Relaxed surfaces of Mn2ZnS3 (Cmc21)

Miller indices refer to the conventional cell with roughly a = 11.7 Å, b = 6.8 Å, c = 6.4 Å. A slab's termination, or an adsorbate's site, needn't be the most stable one. Unless it was free, the lattice is the bulk crystal's, which may come from another functional.

A (110) slab (8 Mn, 12 S and 4 Zn atoms), relaxed in r2SCAN:
24
Lattice="6.3661 0 0 0 6.7386 0 0 0 24.0515" pbc="T T F"
S 2.427 3.913 7.043
S 5.534 6.305 7.033
Mn 0.225 4.326 7.649
Zn 3.428 5.834 7.619
Mn 6.295 0.548 9.047
Mn 3.109 2.83 9.034
S 2.359 0.529 9.071
S 5.536 2.84 9.171
S 5.536 6.139 11.032
S 2.287 3.914 11.054
Zn 6.304 3.921 11.112
Mn 3.113 6.177 11.074
Zn 3.12 2.843 12.939
S 2.353 0.625 13.019
Mn 6.296 0.586 12.978
S 5.471 2.85 12.998
S 2.353 3.924 14.88
Mn 6.292 3.934 15.018
Mn 3.112 6.216 15.004
S 5.542 6.235 14.98
Zn 0.245 0.93 16.433
Mn 3.408 2.438 16.403
S 2.351 0.459 17.018
S 5.61 2.85 17.008

A (100) slab (8 Mn, 12 S and 4 Zn atoms), relaxed in r2SCAN with the first 8 atoms held:
24
Lattice="6.3661 0 0 0 6.726 0 0 0 24.0548" pbc="T T F"
Mn 6.36 1.104 11.051
S 2.41 1.159 11.075
Mn 3.177 5.622 11.051
S 5.593 5.567 11.075
Zn 3.189 2.273 12.979
S 5.532 2.275 12.979
Zn 0.006 4.453 12.979
S 2.349 4.451 12.979
S 2.389 1.168 7.043
S 5.572 5.558 7.043
Zn 0.268 0.723 7.596
Zn 3.451 6.004 7.596
S 5.593 2.194 9.037
Mn 3.16 2.258 9.026
S 2.41 4.532 9.037
Mn 6.343 4.468 9.026
S 2.407 1.169 14.887
S 5.59 5.557 14.887
Mn 6.344 1.11 14.957
Mn 3.161 5.616 14.957
Mn 3.441 2.653 16.458
Mn 0.258 4.074 16.458
S 5.629 2.073 17.014
S 2.446 4.654 17.014

A (010) slab (16 Mn, 24 S and 8 Zn atoms), relaxed in r2SCAN:
48
Lattice="6.3661 0 0 0 11.6788 0 0 0 25.5561" pbc="T T F"
S 5.596 0 6.989
S 5.667 3.922 7.048
S 5.667 7.756 7.048
Zn 3.531 0 7.736
Mn 3.455 3.903 7.672
Mn 3.455 7.776 7.673
Mn 6.295 1.917 8.196
Zn 6.26 5.839 8.171
Mn 6.295 9.762 8.196
S 2.375 1.886 8.295
S 2.375 9.793 8.295
S 2.293 5.839 8.363
S 5.477 5.839 10.446
S 5.54 1.906 10.516
S 5.54 9.773 10.516
Mn 3.126 1.93 10.589
Zn 3.137 5.839 10.569
Mn 3.126 9.749 10.589
Zn 6.29 0 11.636
Mn 6.289 3.914 11.624
Mn 6.289 7.765 11.623
S 2.275 0 11.727
S 2.345 3.936 11.659
S 2.345 7.743 11.659
S 5.458 0 13.829
Zn 3.107 0 13.92
Mn 3.106 3.914 13.933
S 5.528 3.936 13.897
S 5.528 7.743 13.897
Mn 3.106 7.765 13.933
S 2.357 1.906 15.04
Mn 6.309 1.93 14.967
Zn 6.32 5.84 14.987
Mn 6.309 9.749 14.967
S 2.357 9.773 15.04
S 2.294 5.84 15.11
S 5.476 5.839 17.193
S 5.558 1.886 17.261
S 5.558 9.793 17.261
Mn 3.112 1.917 17.36
Zn 3.076 5.84 17.385
Mn 3.112 9.762 17.36
Zn 0.348 0 17.82
Mn 0.272 3.903 17.883
Mn 0.272 7.775 17.884
S 2.484 3.923 18.508
S 2.484 7.756 18.508
S 2.413 0 18.568

A (310) slab (16 Mn, 24 S and 8 Zn atoms), relaxed in r2SCAN:
48
Lattice="6.3661 0 0 0 11.657 0 0 0 25.6224" pbc="T T F"
S 2.501 10.723 7.016
S 2.504 2.977 7.064
S 2.384 6.795 7.073
Mn 0.343 2.922 7.784
Zn 0.299 6.768 7.78
Mn 0.347 10.628 7.772
Mn 3.118 1.018 8.229
Zn 3.103 4.907 8.165
Mn 3.079 8.783 8.195
S 5.5 4.889 8.322
S 5.532 8.675 8.333
S 5.563 0.957 8.397
S 2.29 0.96 10.54
S 2.351 4.883 10.453
S 2.338 8.815 10.544
Zn 6.311 0.957 10.638
Mn 6.304 4.844 10.608
Mn 6.293 8.748 10.643
Mn 3.098 2.945 11.625
Zn 3.105 10.73 11.638
S 5.521 2.876 11.701
Mn 3.092 6.838 11.651
S 5.454 10.728 11.703
S 5.513 6.798 11.77
S 2.337 2.989 13.922
S 2.271 6.794 13.919
S 2.33 10.723 13.852
Mn 6.281 2.919 13.998
Zn 6.288 6.792 13.985
Mn 6.275 10.684 13.971
Mn 3.121 1.021 15.014
Zn 3.128 4.908 14.985
Mn 3.11 8.774 14.979
S 5.473 4.905 15.082
S 5.521 8.707 15.079
S 5.534 0.982 15.169
S 2.38 4.907 17.226
S 2.317 0.976 17.301
S 2.349 8.847 17.289
Mn 6.301 4.847 17.393
Mn 6.263 8.739 17.427
Zn 6.286 0.958 17.458
Mn 3.526 2.943 17.838
Zn 3.483 10.754 17.842
Mn 3.53 6.894 17.85
S 5.567 10.727 18.549
S 5.688 2.888 18.559
S 5.684 6.799 18.606
